Relaxed structures: amorphous Ge40Ga26Se34

A learned potential made each cell by melting and quenching, and DFT then relaxed it at 0 K.

A cell of the glass, with its volume free (26 Ga, 40 Ge and 34 Se atoms), relaxed in r2SCAN+rVV10:
100
Lattice="13.4518 0 0 0 13.4518 0 0 0 13.4518" pbc="T T T"
Se 0.509 5.426 0.176
Ge 1.663 10.989 0.173
Ge 11.102 3.065 0.492
Ge 11.543 5.462 0.519
Se 4.337 4.269 0.809
Ga 13.184 1.815 0.919
Se 12.197 13.058 1.395
Ge 7.958 0.654 1.528
Ge 5.24 6.523 1.49
Se 8.849 11.894 1.79
Se 3.372 0.288 2.046
Ge 3.115 7.661 1.979
Se 6.044 9.698 2.211
Ge 9.671 2.342 2.387
Se 7.973 4.202 2.498
Se 9.219 8.103 2.549
Ga 2.235 11.436 2.492
Ge 5.725 0.812 2.638
Ga 11.234 6.603 2.615
Ga 5.597 3.242 2.71
Ge 0.545 2.742 3.034
Se 13.156 8.07 3.089
Ga 6.873 7.353 3.185
Ge 3.831 9.674 3.197
Ge 13.439 12.292 3.355
Ga 7.226 11.32 3.526
Ga 1.705 6.612 3.673
Ge 11.649 3.126 3.863
Se 11.452 11.149 4.238
Ga 1.69 4.337 4.491
Ge 0.516 0.851 4.599
Se 6.045 13.037 4.629
Se 4.126 3.598 4.659
Se 10.974 5.32 4.764
Ge 9.804 0.615 4.856
Ga 8.569 4.641 4.884
Ga 12.034 8.945 5.116
Ga 9.585 8.117 5.233
Ge 7.054 6.424 5.456
Ge 4.21 9.324 5.58
Se 8.153 10.305 5.554
Se 11.899 1.69 5.81
Se 8.262 2.42 5.855
Ga 4.818 5.526 5.952
Se 3.083 7.203 6.002
Ga 1.98 13.128 6.227
Ga 10.032 11.967 6.263
Ge 2.364 10.681 6.459
Se 0.461 9.119 6.66
Se 1.04 4.27 6.87
Ge 6.246 9.697 7.148
Se 3.888 0.6 7.29
Ge 7.459 7.571 7.541
Se 13.331 12.921 7.658
Ge 11.804 4.82 7.992
Ga 8.652 2.52 8.281
Se 4.982 4.532 8.282
Ga 13.019 10.606 8.332
Se 10.572 10.729 8.354
Ga 9.674 8.393 8.462
Se 10.266 0.751 8.654
Ga 1.345 2.777 8.826
Se 9.197 4.794 8.797
Se 11.828 7.34 8.787
Ge 2.983 10.359 8.856
Se 6.732 1.37 9.148
Ge 5.886 6.653 9.196
Ga 3.457 12.745 9.31
Ge 1.248 0.349 9.492
Ge 6.918 10.807 9.463
Ga 8.312 12.902 9.55
Ga 4.002 8.229 9.683
Se 2.103 6.553 9.945
Ge 3.124 4.277 9.985
Se 12.797 3.829 10.064
Se 0.941 10.128 10.197
Se 8.239 8.954 10.422
Ga 11.46 1.804 10.597
Ge 8.917 4.941 11.234
Ga 12.168 7.997 11.246
Ge 13.146 0.207 11.341
Ge 6.579 5.698 11.346
Ge 4.519 13.195 11.448
Ga 5.922 1.651 11.494
Ge 5.721 11.097 11.687
Ge 4.975 3.909 11.783
Se 9.242 12.653 11.861
Ge 9.743 2.763 11.995
Ge 4.611 8.925 11.958
Se 11.329 10.109 12.024
Ge 0.916 7.259 12.087
Ge 10.305 6.732 12.232
Ge 8.012 1.189 12.617
Se 1.336 1.606 12.58
Ga 12.991 11.638 12.76
Ge 6.307 7.459 12.96
Ge 7.923 10.798 12.964
Ga 2.829 13.065 13.114
Ge 2.55 8.751 13.258
Ge 8.644 8.33 13.356

A cell of the glass, with its volume free (26 Ga, 40 Ge and 34 Se atoms), relaxed in r2SCAN+rVV10:
100
Lattice="13.4935 0 0 0 13.4935 0 0 0 13.4935" pbc="T T T"
Ga 8.72 10.509 0.119
Se 8.577 4.168 0.196
Se 2.272 2.816 0.321
Se 0.346 10.487 0.643
Ge 2.906 6.666 0.729
Ga 2.763 10.691 0.796
Se 6.322 10.99 0.821
Ga 5.465 13.282 0.874
Se 3.014 13.084 1.114
Ge 6.243 7.073 1.316
Ga 11.262 3.399 1.418
Se 4.69 5.207 1.381
Ge 12.114 5.718 1.54
Ge 8.792 1.285 1.742
Ge 8.269 5.87 1.831
Se 12.897 1.426 2.019
Ge 10.243 7.271 2.147
Ge 10.223 9.804 2.064
Se 6.309 1.344 2.492
Ga 5.92 9.237 2.483
Ga 12.641 10.014 2.68
Ga 1.662 1.94 2.801
Ge 2.634 7.856 2.963
Se 3.637 10.033 3.037
Se 9.773 12.888 3.213
Ge 9.561 3.038 3.328
Se 1.489 4.473 3.453
Ge 13.156 6.019 3.704
Ga 11.885 0.223 3.826
Se 7.944 4.762 3.889
Ge 0.425 8.303 3.951
Se 0.052 11.942 4.057
Ge 6.842 12.96 4.114
Se 4.321 6.801 4.489
Se 7.296 9.806 4.519
Ge 9.873 9.847 4.521
Ge 9.964 7.314 4.68
Ga 3.124 1.425 4.865
Se 4.353 12.734 4.908
Se 4.846 3.116 5.069
Ga 3.163 4.709 5.154
Ga 10.803 3.296 5.394
Se 12.589 1.672 5.702
Se 11.749 5.754 5.66
Se 7.883 0.989 5.837
Ge 0.452 8.991 6.286
Ge 13.053 11.321 6.399
Ge 10.506 11.139 6.633
Ge 4.511 7.787 6.736
Ge 6.756 8.811 6.699
Ge 8.776 7.389 6.857
Ge 2.299 1.323 7.182
Se 2.036 5.299 7.217
Ge 4.787 12.253 7.273
Ga 8.673 12.691 7.383
Ge 2.503 8.923 7.527
Ga 12.346 7.702 7.606
Ga 6.614 1.942 7.741
Se 10.067 3.334 7.705
Ge 6.883 11.016 7.827
Ge 10.291 8.991 7.924
Ge 1.043 12.773 7.903
Ge 0.98 3.223 8.111
Ga 4.583 5.668 8.112
Ga 12.181 2.191 8.182
Ge 6.72 4.338 8.323
Ga 8.866 5.464 8.344
Ge 2.902 11.17 8.341
Ge 4.445 0.965 8.427
Se 8.473 0.835 9.249
Ga 1.651 7.612 9.386
Se 13.065 6.463 9.509
Se 11.416 11.824 9.543
Ge 12.899 0.215 9.552
Ga 4.104 3.401 9.565
Ga 9.713 8.525 10.29
Ge 6.538 10.89 10.266
Se 3.412 6.243 10.428
Se 1.644 3.037 10.472
Se 9.744 6.011 10.543
Ge 4.171 11.383 10.475
Se 6.562 3.61 10.632
Ga 4.055 0.274 10.866
Se 1.173 9.584 10.888
Ga 7.596 12.94 11.028
Ge 7.799 9.294 11.616
Ga 7.689 5.4 11.782
Ga 11.441 11.79 11.917
Ge 13.104 0.36 12.09
Ge 3.276 9.869 12.055
Ge 4.131 7.64 12.239
Se 5.979 0.898 12.298
Se 11.161 9.238 12.259
Se 11.94 2.618 12.412
Ga 0.495 3.996 12.435
Ge 6.513 7.409 12.425
Ge 2.147 0.765 12.498
Ga 13.438 8.491 12.629
Se 9.358 12.743 12.807
Ge 0.51 6.254 13.489

A cell of the glass, with its volume free (26 Ga, 40 Ge and 34 Se atoms), relaxed in r2SCAN+rVV10:
100
Lattice="13.5748 0 0 0 13.5748 0 0 0 13.5748" pbc="T T T"
Ge 11.77 4.132 0.118
Se 1.099 1.493 0.183
Se 11.731 12.348 0.387
Ge 10.981 8.024 0.493
Se 7.32 11.783 0.618
Se 13.315 5.834 0.793
Ge 6.877 6.284 0.77
Se 4.86 1.399 0.929
Ge 8.461 8.203 0.939
Se 3.098 4.869 1.259
Ga 4.551 6.807 1.334
Ge 8.362 2.45 1.8
Ga 10.678 3.297 2.191
Ge 4.674 3.364 2.2
Ge 6.881 4.316 2.177
Se 11.994 1.206 2.486
Ge 11.547 8.611 2.909
Se 1.236 12.452 2.937
Se 4.984 11.559 3.095
Ge 7.636 8.57 3.222
Se 3.65 8.012 3.304
Se 0.415 8.37 3.439
Ge 8.003 0.789 3.625
Se 1.444 2.939 3.631
Ga 11.108 11.018 3.683
Ge 10.41 13.498 3.803
Ga 5.505 9.36 4.01
Ga 0.392 0.776 4.063
Ge 11.235 4.443 4.317
Ga 3.781 2.822 4.409
Se 8.743 10.588 4.361
Ga 3.056 12.256 4.419
Ge 6.948 4.841 4.53
Ge 10.814 6.848 4.556
Ge 8.395 6.822 4.775
Ga 6.213 12.921 4.752
Ga 0.002 4.181 5.106
Ge 0.984 6.501 5.119
Se 4.165 0.663 5.51
Se 7.732 2.616 5.458
Ge 3.416 6.868 5.503
Ga 0.613 9.732 5.524
Ge 4.708 4.726 5.716
Se 12.183 10.951 5.901
Ge 10.934 0.932 5.973
Ge 10.03 3.2 6.124
Se 2.664 10.689 6.208
Ge 5.902 9.093 6.372
Ge 13.341 0.734 6.453
Ge 6.553 11.419 6.737
Ga 11.543 7.477 6.809
Ge 8.933 11.008 6.878
Ge 7.77 7.66 6.961
Se 0.405 7.791 7.107
Se 0.312 2.894 7.483
Ge 4.017 8.277 7.681
Ge 9.745 8.834 7.71
Ge 10.121 13 7.699
Ga 12.528 12.508 8.01
Ge 5.297 4.534 8.133
Ga 7.486 5.565 8.082
Ge 9.56 4.224 8.372
Se 11.613 5.537 8.451
Se 2.49 13.36 8.585
Se 8.415 0.482 8.957
Ge 5.798 11.617 8.981
Se 13.486 10.541 9.103
Ga 1.415 1.733 9.442
Ge 4.229 6.407 9.36
Ga 4.782 0.133 9.469
Ga 5.19 2.504 9.456
Ge 4.067 9.994 9.566
Ga 2.068 11.344 9.939
Se 9.6 8.371 10.096
Ge 7.825 12.098 10.268
Se 6.364 7.185 10.417
Se 12.95 1.144 10.627
Ga 11.398 6.771 10.561
Ga 9.504 3.354 10.698
Se 3.066 2.977 10.825
Se 0.092 7.49 10.884
Se 6.895 3.351 11.314
Ga 9.316 10.502 11.383
Ga 13.134 9.892 11.505
Ge 5.282 9.123 11.629
Ge 3.384 5.821 11.777
Se 4.403 12.986 11.882
Se 9.986 1.516 12.132
Se 10.146 5.325 12.121
Ga 13.469 3.112 12.215
Ga 0.916 5.435 12.249
Ga 5.887 5.482 12.231
Se 1.442 11.344 12.31
Ge 6.845 13.143 12.317
Ga 13.505 13.239 12.628
Ga 3.303 1.423 12.741
Ge 7.451 9.772 12.864
Ge 11.195 10.291 12.876
Se 3.483 8.081 12.963
Ge 7.783 1.71 13.074

A cell of the glass, with its volume free (26 Ga, 40 Ge and 34 Se atoms), relaxed in r2SCAN+rVV10:
100
Lattice="13.4675 0 0 0 13.4675 0 0 0 13.4675" pbc="T T T"
Se 7.829 2.667 0.108
Ga 1.848 2.105 0.19
Ga 5.353 4.133 0.185
Se 7.096 6.736 0.866
Ge 9.79 13.05 1.059
Se 3.059 6.881 1.18
Ge 4.146 9.031 1.186
Ge 7.364 12.687 1.184
Ge 13.142 6.538 1.572
Ge 13.135 11.837 1.68
Ge 10.695 5.926 2.03
Ga 9.608 9.417 2.049
Se 7.245 10.332 2.14
Ge 10.825 1.585 2.221
Se 3.99 12.572 2.31
Ge 10.875 11.388 2.574
Ge 1.353 2.059 2.724
Ga 0.368 4.436 2.747
Ge 12.973 0.495 2.87
Se 5.53 4.162 2.902
Ge 11.39 3.848 3.13
Ge 3.36 10.341 3.148
Ga 0.933 10.432 3.117
Ge 6.217 0.061 3.184
Ga 3.761 5.821 3.274
Se 0.2 8.058 3.419
Se 9.68 7.494 3.645
Ge 3.134 0.821 3.914
Ge 5.244 2.133 4.145
Se 5.42 7.418 4.158
Se 9.28 1.101 4.255
Ga 7.29 11.622 4.271
Ge 9.639 12.217 4.568
Se 1.844 5.286 4.696
Ga 11.737 7.874 4.873
Ga 4.396 9.478 5.207
Ga 0.263 11.38 5.219
Se 12.736 0.133 5.256
Ga 1.057 2.922 5.296
Ge 12.078 3.58 5.505
Se 8.524 3.936 5.616
Ga 6.461 2.687 6.237
Se 6.305 10.601 6.212
Ga 3.389 13.37 6.169
Ga 10.229 2.193 6.327
Se 12.37 9.653 6.394
Se 11.686 5.899 6.47
Ga 5.644 6.789 6.472
Se 7.962 7.757 6.45
Se 2.034 11.421 6.885
Ga 9.232 5.742 6.975
Se 3.644 8.026 7.111
Se 9.399 12.038 7.061
Se 2.23 1.892 7.218
Se 5.195 4.586 7.294
Ga 5.381 12.611 7.391
Ge 6.912 0.953 7.914
Ge 9.359 0.751 8.178
Ga 11.321 11.029 8.153
Ga 1.319 13.245 8.349
Ga 8.38 8.343 8.775
Se 12.515 12.952 8.91
Se 2.008 5.59 9.128
Ge 12.464 7.732 9.173
Ga 6.629 4.512 9.309
Se 4.671 11.058 9.261
Se 12.595 3.31 9.364
Se 8.727 5.795 9.357
Ga 2.797 7.905 9.561
Ge 10.507 9.284 9.573
Se 0.88 9.39 9.72
Ge 6.399 9.416 9.802
Ge 6.322 2.156 9.933
Ge 2.444 0.2 10.486
Ge 9.973 0.692 10.716
Ga 0.282 4.863 10.735
Ge 3.998 2.066 10.767
Ga 3.329 4.396 10.82
Ge 4.797 8.006 11.007
Se 5.421 5.657 11.084
Ge 12.087 1.937 11.245
Se 12.132 6.51 11.38
Ga 4.126 12.186 11.532
Ge 7.701 1.166 11.667
Ge 9.75 10.099 11.747
Ge 7.34 10.326 11.852
Ge 0.611 0.687 12.063
Ge 9.469 3.985 12.126
Ga 0.637 9.922 12.105
Ge 10.632 12.313 12.251
Ge 6.45 12.551 12.387
Se 1.702 4.458 12.678
Ge 13.025 12.051 12.694
Se 2.97 10.325 12.863
Ge 12.806 8.074 13.144
Se 4.183 1.591 13.191
Se 11.625 3.245 13.243
Ge 6.053 8.583 13.162
Ge 9.296 6.24 13.42
Ge 10.364 8.488 13.411

A cell of the glass, with its volume free (26 Ga, 40 Ge and 34 Se atoms), relaxed in r2SCAN+rVV10:
100
Lattice="13.5211 0 0 0 13.5211 0 0 0 13.5211" pbc="T T T"
Ga 6.303 4.308 0.162
Ge 13.414 13.148 0.279
Ge 4.104 3.271 0.447
Se 0.115 6.744 0.417
Ge 9.963 7.906 0.532
Ga 2.138 9.962 0.475
Ga 11.299 5.885 0.665
Ge 5.88 8.47 0.797
Ge 11.794 11.354 0.825
Ga 4.516 1.043 1.343
Ge 0.657 3.155 1.33
Se 5.495 10.687 1.476
Se 9.816 12.501 1.634
Ge 3.391 6.578 1.941
Ge 11.955 4.007 2.144
Se 7.393 5.211 2.188
Ge 2.733 13.055 2.207
Ge 0.629 0.905 2.283
Ge 2.731 4.224 2.326
Se 6.609 1.505 2.707
Ge 5.75 6.961 2.724
Ga 0.193 7.104 2.818
Ge 13.127 10.676 2.773
Ge 9.776 8.623 2.878
Ge 2.175 10.536 2.907
Ge 10.46 2.17 3.042
Ge 8.986 10.937 3.258
Ga 6.541 11.314 3.526
Se 2.278 7.842 3.737
Se 12.107 8.656 3.748
Se 13.376 4.996 3.909
Ga 7.089 3.485 4.024
Ge 12.423 0.92 4.104
Ga 5.831 13.39 4.395
Ga 12.34 12.036 4.575
Ge 8.949 7.493 4.94
Se 3.456 3.482 4.958
Ge 6.48 7.563 4.998
Se 9.348 3.276 5.065
Se 3.515 0.041 5.252
Ga 2.516 11.344 5.282
Se 10.101 11.448 5.392
Ge 5.956 9.883 5.501
Ge 5.676 3.964 5.92
Ge 9.923 5.489 5.968
Se 7.483 0.207 6.088
Se 0.335 1.489 6.095
Ga 12.342 5.476 6.087
Ga 9.551 9.318 6.544
Se 0.268 11.277 6.452
Ge 5.338 6.229 6.686
Se 3.8 9.671 6.716
Se 0.024 7.43 6.849
Ge 0.138 3.705 7.129
Ge 2.565 3.998 7.291
Se 7.464 10.359 7.392
Ge 2.811 6.525 7.551
Ga 13.059 13.286 7.659
Se 10.619 0.087 7.897
Ge 6.055 0.309 7.957
Ge 3.658 12.994 8.021
Ga 6.13 2.715 8.089
Ge 9.436 5.854 8.416
Se 6.939 6.384 8.553
Se 10.928 9.316 8.669
Ga 3.138 1.924 8.882
Se 8.778 3.441 9.106
Ga 12.738 7.644 9.097
Ga 6.745 8.767 9.07
Ge 4.365 9.301 9.21
Ga 10.898 2.058 9.403
Ge 12.973 3.303 9.379
Se 13.465 12.399 9.92
Se 7.495 13.341 9.89
Se 3.07 5.689 10.02
Ga 12.283 5.526 10.13
Ga 10.953 12.52 10.096
Se 5.039 3.06 10.337
Se 4.036 11.403 10.365
Se 0.802 8.977 10.46
Ge 1.324 2.194 10.671
Ga 3.024 7.973 10.842
Ge 10.061 10.355 10.761
Ge 7.736 9.692 11.102
Ga 6.242 11.654 11.295
Ga 6.419 1.417 11.446
Ga 8.72 4.334 11.428
Ge 1.064 5.266 11.389
Ga 13.209 0.668 11.626
Se 10.712 0.948 11.58
Se 6.92 5.969 11.9
Se 11.018 4.675 12.061
Ge 1.969 3.444 12.758
Ge 11.297 9.543 12.778
Ge 7.805 8.057 12.917
Ga 0.149 9.054 12.867
Se 7.988 2.64 12.958
Se 5.891 13.301 13.086
Ge 3.644 8.099 13.339
Se 2.182 12.361 13.3

A cell of the glass, with its volume free (26 Ga, 40 Ge and 34 Se atoms), relaxed in r2SCAN+rVV10:
100
Lattice="13.5256 0 0 0 13.5256 0 0 0 13.5256" pbc="T T T"
Ga 8.607 5.265 0.049
Se 4.619 12.934 0.045
Se 4.698 6.84 0.118
Ge 1.927 2.098 0.157
Ge 9.521 0.904 0.306
Ge 13.448 10.368 0.657
Se 7.523 9.786 0.777
Ge 3.645 9.016 0.972
Se 7.195 1.754 1.425
Ge 4.667 4.74 1.432
Se 9.856 7.065 1.376
Ge 12.341 12.433 1.364
Ge 12.256 6.412 1.552
Se 9.998 11.941 1.581
Ge 7.113 4.2 1.709
Se 11.251 2.128 2.233
Ge 13.342 8.532 2.321
Ga 5.61 9.399 2.42
Ga 3.876 12.763 2.443
Ga 1.327 1.947 2.479
Ge 2.146 7.918 2.6
Ga 2.812 5.571 2.889
Se 1.899 11.503 2.857
Ge 12.941 0.601 3.059
Se 3.619 1.55 3.226
Ge 12.418 5.02 3.704
Ge 9.023 6.825 3.725
Se 5.615 11.621 3.677
Se 1.149 3.994 3.829
Ge 8.337 4.472 3.833
Ga 10.431 11.455 3.951
Ge 10.548 3.333 4.179
Ge 7.012 8.217 4.201
Ge 12.113 9.603 4.181
Se 4.466 6.327 4.633
Ge 2.883 8.262 4.894
Se 8.39 10.306 4.939
Se 6.359 1.326 5.078
Ge 10.802 7.787 5.169
Ga 1.268 11.829 5.206
Ge 12.942 13.398 5.407
Ge 4.323 10.5 5.531
Ga 3.982 1.219 5.625
Ge 6.924 3.687 5.716
Ge 12.641 6.289 5.786
Ge 10.576 12.935 5.893
Ge 10.181 1.833 6.147
Ge 0.164 9.836 6.113
Se 3.211 12.565 6.538
Se 0.493 1.631 6.582
Ga 4.983 4.904 6.616
Ge 1.155 7.606 6.572
Ge 6.996 7.959 6.703
Ge 9.358 8.914 6.817
Se 3.309 3.12 7.071
Ga 7.603 11.834 7.228
Se 11.319 4.979 7.272
Ge 5.972 10.088 7.296
Ga 7.053 0.645 7.391
Ga 12.024 2.64 7.414
Ge 8.29 2.692 7.465
Ge 9.92 11.265 7.868
Ga 12.216 10.471 7.956
Ge 5.461 6.683 8.279
Ga 2.796 7.334 8.414
Se 12.417 7.889 9.218
Ga 4.809 9.226 9.208
Se 2.418 9.639 9.169
Se 5.327 0.48 9.258
Se 0.536 4.727 9.33
Ga 3.802 2.362 9.438
Ge 8.025 3.512 9.731
Se 11.556 1.962 9.767
Se 13.381 11.502 9.777
Se 1.78 0.913 10.061
Ga 6.372 5.278 10.109
Ge 12.032 5.79 10.376
Ge 2.435 5.892 10.383
Ga 0.208 2.657 10.546
Ga 10.252 3.957 10.518
Se 9.407 11.39 10.568
Ga 7.141 1.377 10.743
Ga 0.39 9.094 10.765
Ge 4.232 4.283 10.94
Ga 11.615 11.569 11.385
Se 7.986 6.631 11.596
Se 5.197 9.66 11.561
Ge 8.257 13.08 11.908
Se 1.559 7.274 12.19
Ga 1.372 0.011 12.443
Se 11.979 9.428 12.496
Se 12.258 0.021 12.702
Ga 12.992 5.894 12.713
Ga 6.565 11.493 12.718
Ga 6.582 8.124 12.808
Se 1.798 11.142 12.848
Se 0.034 3.36 12.851
Se 10.225 3.66 12.931
Ge 5.781 1.531 12.951
Ge 4.018 3.224 13.131
